Relaxed surfaces of PdCa2Na7 (P4/mmm)

Miller indices refer to the conventional cell with roughly a = 3.8 Å, c = 24.8 Å. A slab's termination, or an adsorbate's site, needn't be the most stable one. Unless it was free, the lattice is the bulk crystal's, which may come from another functional.

A (001) slab (2 Ca, 7 Na and 1 Pd atoms), relaxed in RPBE with the first 8 atoms held:
10
Lattice="3.7103 0 0 0 3.7103 0 0 0 38.5326" pbc="T T F"
Na 1.855 1.855 6.326
Na 0 0 9.081
Na 1.855 1.855 11.868
Na 0 0 14.682
Na 1.855 1.855 17.475
Na 0 0 20.318
Ca 1.855 1.855 23.346
Pd 0 0 25.045
Ca 1.855 1.855 26.754
Na 0 0 29.728

A (001) slab with H added as an adsorbate (4 Ca, 1 H, 14 Na and 2 Pd atoms), relaxed in RPBE with the first 16 atoms held:
21
Lattice="3.7103 3.7103 0 -3.7103 3.7103 0 0 0 38.5326" pbc="T T F"
Na -1.855 1.855 6.326
Na 1.855 1.855 6.326
Na 0 0 9.081
Na 0 3.71 9.081
Na -1.855 1.855 11.868
Na 1.855 1.855 11.868
Na 0 0 14.682
Na 0 3.71 14.682
Na -1.855 1.855 17.475
Na 1.855 1.855 17.475
Na 0 0 20.318
Na 0 3.71 20.318
Ca -1.855 1.855 23.346
Ca 1.855 1.855 23.346
Pd 0 0 25.045
Pd 0 3.71 25.045
Ca -1.855 1.855 26.669
Ca 1.857 1.857 26.824
H 1.895 1.895 29.172
Na -0.004 3.706 29.535
Na 3.697 3.697 29.537

A (001) slab with H added as an adsorbate (4 Ca, 1 H, 14 Na and 2 Pd atoms), relaxed in RPBE with the first 16 atoms held:
21
Lattice="3.7103 3.7103 0 -3.7103 3.7103 0 0 0 38.5326" pbc="T T F"
Na 0 0 6.295
Na 0 3.71 6.295
Ca -1.855 1.855 9.289
Ca 1.855 1.855 9.289
Pd 0 0 10.987
Pd 0 3.71 10.987
Ca -1.855 1.855 12.686
Ca 1.855 1.855 12.686
Na 0 0 15.715
Na 0 3.71 15.715
Na -1.855 1.855 18.557
Na 1.855 1.855 18.557
Na 0 0 21.351
Na 0 3.71 21.351
Na -1.855 1.855 24.165
Na 1.855 1.855 24.165
Na 0 3.71 26.787
Na 0 0 27.107
Na -1.855 1.855 29.516
Na 1.855 1.855 29.516
H 0 0 29.677

A (001) slab with H added as an adsorbate (4 Ca, 1 H, 14 Na and 2 Pd atoms), relaxed in RPBE with the first 16 atoms held:
21
Lattice="3.7103 3.7103 0 -3.7103 3.7103 0 0 0 38.5326" pbc="T T F"
Na -1.855 1.855 6.326
Na 1.855 1.855 6.326
Na 0 0 9.081
Na 0 3.71 9.081
Na -1.855 1.855 11.868
Na 1.855 1.855 11.868
Na 0 0 14.682
Na 0 3.71 14.682
Na -1.855 1.855 17.475
Na 1.855 1.855 17.475
Na 0 0 20.318
Na 0 3.71 20.318
Ca -1.855 1.855 23.346
Ca 1.855 1.855 23.346
Pd 0 0 25.045
Pd 0 3.71 25.045
Ca -1.766 1.855 26.783
Ca 1.765 1.855 26.782
H 0 1.855 28.327
Na 0.003 0.007 29.672
Na 0.003 3.703 29.672
